Relaxed structures: amorphous Si73Al27 oxynitride with 65% N

A learned potential made each cell by melting and quenching, and DFT then relaxed it at 0 K.

A cell of the glass, with its volume free (Al11N39O20Si31), relaxed in r2SCAN+rVV10:
101
Lattice="10.5258 0 0 0 10.5258 0 0 0 10.5258" pbc="T T T"
Al 4.531 8.117 0.342
N 9.185 3.933 0.436
Al 7.347 7.596 0.507
N 7.739 9.359 0.47
N 2.101 0.505 0.643
N 3.486 6.376 0.602
Si 1.671 6.987 0.621
Si 9.45 5.519 0.945
N 6.22 2.556 1.008
Al 8.025 2.769 1.132
Si 9.061 10.148 1.065
O 3.073 3.715 1.232
N 0.582 5.796 1.296
N 1.607 8.352 1.532
O 8.77 1.205 1.739
O 4.06 9.286 1.728
Si 3.599 5.083 1.846
Si 2.415 9.816 1.792
N 6.172 7.459 1.882
O 8.466 5.762 2.24
N 5.222 4.824 2.419
O 9.605 9.416 2.37
Si 5.907 3.205 2.568
Al 5.244 8.738 2.937
N 7.809 3.213 3.031
Si 0.809 5.719 3.033
Al 0.53 8.703 3.007
Si 5.982 6.246 3.122
N 2.557 5.481 3.227
N 1.688 10.209 3.29
Si 8.598 1.617 3.441
Si 8.422 4.79 3.579
O 0.328 7.103 3.652
N 5.08 2.379 3.838
N 10.198 4.565 3.762
O 7.327 0.757 3.937
N 4.857 7.222 4.007
N 10.136 1.658 4.172
Si 1.339 0.989 4.288
N 1.938 2.652 4.297
N 5.072 9.941 4.27
Al 3.607 3.409 4.449
N 7.026 5.511 4.376
Si 5.75 0.913 4.465
Si 3.486 6.297 4.506
Si 0.324 3.215 4.636
N 2.739 7.642 5.205
N 4.252 4.95 5.264
Al 4.307 8.671 5.382
O 10.493 8.275 5.741
O 1.729 0.504 5.81
Si 5.907 5.214 5.806
O 7.886 8.758 5.893
O 5.871 1.01 6.195
Si 1.416 7.638 6.223
O 8.072 1.982 6.315
N 10.438 3.493 6.265
Si 9.085 7.858 6.448
N 8.968 6.18 6.707
Al 6.708 9.805 6.687
N 6.233 3.888 6.807
Si 10.259 5.085 6.819
N 1.194 6.048 6.873
Al 9.629 1.96 7.019
Si 6.683 2.261 7.043
O 6.014 6.406 6.958
N 5.154 8.92 6.974
Si 1.255 10.42 7.241
N 10.109 0.173 7.292
N 1.849 8.823 7.387
Si 5.336 7.565 7.922
O 9.253 8.212 8.178
N 7.551 10.224 8.297
N 3.817 6.929 8.402
Si 6.367 4.204 8.517
Si 9.222 9.943 8.512
Si 1.358 5.688 8.558
Al 8.826 6.292 8.628
N 1.822 0.642 8.658
O 9.319 2.423 8.677
N 10.315 4.953 8.679
Si 2.634 8.181 8.721
N 6.487 2.481 8.773
O 7.559 5.155 8.928
N 2.498 4.592 9.122
O 5.151 4.777 9.465
Si 3.783 5.613 9.473
N 1.423 7.151 9.477
Si 10.025 3.495 9.578
N 6.083 7.998 9.553
Si 3.163 0.351 9.736
N 3.916 1.883 9.749
N 3.511 9.212 9.704
Si 6.752 9.664 9.662
Si 0.847 0.841 10.05
Si 5.561 1.865 10.088
N 9.927 10.463 10.106
O 5.694 0.227 10.187
O 0.837 2.588 10.166
Al 2.634 3.113 10.192
O 8.817 6.693 10.471

A cell of the glass, with its volume free (Al11N39O20Si31), relaxed in r2SCAN+rVV10:
101
Lattice="10.4418 0 0 0 10.4418 0 0 0 10.4418" pbc="T T T"
Al 2.302 0.618 0.181
N 0.682 5.134 0.17
Si 10.036 6.389 0.41
O 6.555 9.359 0.366
Si 4.96 9.003 0.502
N 1.005 9.73 0.57
Al 0.653 3.355 0.805
O 7.377 1.503 0.937
N 6.145 6.012 0.99
Si 3.862 2.954 1.219
N 2.243 2.207 1.276
Si 7.38 4.801 1.284
N 8.768 5.823 1.434
O 3.582 4.588 1.455
O 10.297 7.619 1.662
N 4.534 8.232 2.069
Si 0.457 9.196 2.059
Si 6.609 1.922 2.263
N 4.899 2.155 2.295
Si 5.836 7.056 2.35
O 0.002 3.571 2.476
Si 8.821 7.057 2.576
N 7.083 3.714 2.664
O 9.551 9.742 2.735
N 7.331 7.836 2.859
Si 3.516 5.153 2.979
Al 1.896 2.118 3.165
N 2.328 6.459 3.208
Si 3.151 8.067 3.151
N 1.777 9.174 3.192
N 6.977 0.678 3.417
Al 7.939 9.564 3.397
N 5.007 5.964 3.466
N 3.13 3.603 3.769
Si 4.296 2.252 3.889
N 3.183 0.991 4.047
N 9.689 6.853 3.982
Si 10.113 3.418 4.072
Si 0.854 6.3 4.177
N 0.488 1.956 4.351
Si 6.969 3.695 4.38
Si 2.436 10.043 4.616
N 5.71 2.488 4.863
N 8.581 3.392 4.931
N 0.629 4.714 4.916
N 3.473 8.611 4.905
Si 6.461 0.937 5.024
Si 5.108 5.966 5.184
O 8.54 9.16 5.246
Al 2.44 4.13 5.42
O 6.322 4.843 5.538
Al 9.692 7.891 5.491
N 3.561 5.529 5.724
N 0.975 7.156 5.747
O 5.69 7.375 5.741
N 6.011 9.864 5.727
Si 0.888 1.629 5.967
Al 2.748 7.131 6.004
N 1.491 10.403 6.035
Si 4.777 8.771 6.147
N 7.744 1.054 6.153
N 2.16 2.668 6.399
Si 8.551 2.489 6.478
Al 0.015 5.677 6.527
Si 7.591 9.834 6.491
O 9.109 6.886 6.936
N 10.072 2.03 7.094
Al 6.077 4.034 7.323
O 3.888 7.6 7.258
O 3.96 9.923 7.271
O 7.706 3.463 7.451
N 4.631 2.949 7.676
Si 1.873 10.127 7.712
Si 2.976 2.586 7.822
O 0.658 5.031 7.906
N 7.861 9.086 7.978
Si 8.557 7.596 8.395
N 0.246 10.257 8.441
O 5.835 0.571 8.624
N 2.672 1.042 8.628
Si 9.969 1.329 8.697
N 5.43 5.172 8.71
N 2.06 8.689 8.65
Si 4.293 0.271 8.753
Si 3.384 7.626 8.825
O 8.346 1.073 9.051
N 2.675 3.753 9.083
Si 4.408 3.907 9.099
O 7.445 6.711 9.126
Si 1.613 5.051 9.192
O 2.628 6.297 9.242
Al 7.161 10.215 9.375
Si 0.577 8.973 9.527
N 9.888 7.618 9.553
Si 5.951 6.406 9.742
N 4.813 7.743 9.738
N 10.209 2.322 10.056
Al 8.362 2.402 10.282
O 4.806 2.955 10.359
O 7.664 3.962 10.402
N 3.95 10.235 10.394

A cell of the glass, with its volume free (Al11N37O21Si30), relaxed in r2SCAN+rVV10:
99
Lattice="10.2756 0 0 0 10.2756 0 0 0 10.2756" pbc="T T T"
N 2.097 5.4 0.002
Al 3.534 4.247 0.144
Si 4.696 8.884 0.434
Si 2.37 6.901 0.627
N 9.725 4.873 0.813
Si 0.174 8.937 0.755
Si 4.036 1.447 0.875
O 5.764 5.798 0.89
O 1.144 10.204 1.02
Si 8.536 3.721 1.089
N 5.649 1.886 1.375
N 0.858 7.5 1.445
N 8.984 9.286 1.439
Si 8.61 0.672 1.47
Al 7.16 8.663 1.744
N 9.23 2.272 1.865
Al 9.596 6.316 1.967
N 2.887 1.639 2.131
N 3.608 4.194 2.058
O 3.175 6.854 2.093
N 5.259 8.79 2.09
N 7.543 4.315 2.321
Si 6.567 5.76 2.268
Si 1.855 0.339 2.445
N 7.748 7.001 2.484
O 7.394 0.347 2.608
Si 6.067 1.285 2.945
Si 3.802 5.581 2.971
N 2.722 9.323 3.017
Si 2.846 3.064 3.059
Al 1.779 7.743 3.136
Si 10.232 2.39 3.278
O 0.584 0.895 3.377
O 5.352 5.827 3.384
N 1.19 3.541 3.454
Si 4.354 9.205 3.53
N 9.983 6.03 3.719
Si 7.678 3.594 3.812
O 6.521 2.503 3.965
N 5.119 0.426 4.062
N 2.619 5.78 4.245
Si 0.975 5.059 4.288
Al 8.343 6.847 4.328
O 3.615 2.949 4.503
O 9.075 2.873 4.453
O 7.415 4.937 4.678
N 4.25 7.937 4.943
N 1.471 7.978 4.967
N 8.804 8.531 4.999
Si 2.823 7.068 5.431
O 2.153 1.073 5.639
Si 5.851 0.661 5.731
Si 0.053 8.378 5.723
Si 3.309 2.171 5.914
O 0.714 4.925 5.886
O 6.812 6.733 5.879
N 6.327 9.301 5.876
Si 5.561 7.868 6.04
N 7.623 1.022 6.131
Si 7.986 9.598 6.132
Si 6.706 5.045 6.199
O 5.077 4.833 6.328
Al 8.722 2.486 6.431
N 4.62 1.376 6.694
N 10.255 9.733 6.854
Al 1.743 10.269 6.949
N 7.769 3.995 6.972
N 10.14 7.246 7.047
N 2.75 3.387 7.136
O 0.004 2.402 7.243
Si 0.781 5.857 7.205
N 2.747 6.308 7.165
Si 3.835 4.721 7.45
O 2.767 8.938 7.476
N 5.18 7.677 7.713
N 7.956 8.897 7.947
Si 1.406 2.599 8.038
Si 9.697 8.584 8.02
Si 3.523 7.718 8.199
O 2.175 1.134 8.262
Al 8.471 4.794 8.439
N 0.017 5.071 8.459
Al 4.092 1.211 8.579
Si 6.703 7.684 8.627
N 7.345 6.173 8.777
O 5.977 1.327 8.906
N 4.533 4.79 8.958
Al 7.128 10.158 9.121
O 0.133 8.593 9.446
O 1.131 3.067 9.602
Al 6.157 5.097 9.639
O 3.75 2.529 9.937
Si 0.671 4.621 9.931
N 3.491 7.749 9.937
N 7.442 3.638 9.972
N 6.347 8.671 10.033
N 4.041 0.075 10.187
N 7.994 0.989 10.229
Si 6.699 2.081 10.202

A cell of the glass, with its volume free (Al11N37O19Si29), relaxed in r2SCAN+rVV10:
96
Lattice="10.239 0 0 0 10.239 0 0 0 10.239" pbc="T T T"
N 6.201 8.129 0.034
Al 8.114 8.532 0.122
O 1.083 5.904 0.199
O 3.268 5.081 0.421
Al 4.695 6.859 0.448
N 1.858 2.116 0.477
N 3.724 10.024 0.5
Si 2.401 8.917 0.673
O 6.355 0.798 0.813
O 8.765 0.05 0.921
Al 5.475 9.567 0.935
Si 3.322 1.354 1.033
N 4.557 2.622 0.962
N 9.414 7.725 1.2
O 3.095 7.464 1.296
N 7.359 3.211 1.484
Si 6.061 2.112 1.675
O 1.338 9.587 1.652
O 5.381 6.014 1.838
Al 2.184 5.807 1.877
Si 1.389 2.362 2.211
Al 10.029 10.142 2.229
N 10.117 1.731 2.547
Al 8.793 2.911 2.582
N 2.824 1.401 2.721
N 5.907 9.272 2.661
N 1.542 3.998 2.817
Si 9.471 7.569 2.88
O 0.486 6.357 2.971
O 5.97 1.713 3.3
O 3.367 5.569 3.419
Si 4.972 5.92 3.386
N 7.909 7.016 3.49
N 9.023 4.274 3.705
N 9.783 9.016 3.688
Si 0.34 4.866 3.79
Si 6.69 8.2 3.765
Si 5.88 0.191 3.902
Al 7.589 5.281 3.876
O 2.729 8.898 3.886
Si 2.902 0.316 4.023
N 5.897 4.725 4.231
N 5.23 7.364 4.264
Al 2.66 4.234 4.482
Si 3.971 8.34 4.82
N 7.008 9.576 4.817
N 4.436 10.18 5
O 1.924 1.031 5.09
N 1.211 5.053 5.236
Al 9.886 8.875 5.513
N 3.782 3.384 5.697
Si 5.317 4.215 5.765
O 3.48 7.552 6.156
N 0.872 7.843 6.332
O 0.07 0.29 6.533
Si 0.833 6.167 6.473
Si 7.246 9.554 6.509
N 8.455 8.406 6.58
Si 1.708 0.67 6.657
N 7.661 0.979 6.842
O 9.507 2.941 6.825
N 4.935 5.483 6.84
N 6.544 3.694 6.948
Si 4.448 10.237 6.952
N 9.521 5.754 7.069
N 2.83 9.792 7.24
Si 9.267 1.429 7.253
Si 3.498 2.766 7.334
N 5.735 9.159 7.34
Si 3.754 6.479 7.377
N 4.85 1.59 7.484
N 1.958 2.006 7.65
Si 6.559 2.088 7.618
Si 8.589 7.069 7.583
N 2.111 6.054 7.804
Al 1.894 8.278 7.786
Al 9.486 4.219 8.001
Si 6.187 5.135 7.955
N 6.99 6.652 8.03
Si 5.872 7.91 8.564
N 3.412 3.821 8.696
N 4.335 7.172 8.817
N 9.837 1.386 8.945
O 0.807 3.897 8.985
O 7.889 9.696 9.017
O 9.235 7.463 9.079
Si 1.097 2.207 9.167
N 7.301 2.172 9.178
Si 2.106 4.978 9.214
O 8.549 4.506 9.45
N 5.895 4.549 9.604
N 1.451 8.411 9.567
Si 8.349 0.829 9.737
Si 7.338 3.658 10.056
Si 4.387 3.887 10.076
Si 0.239 7.359 10.164
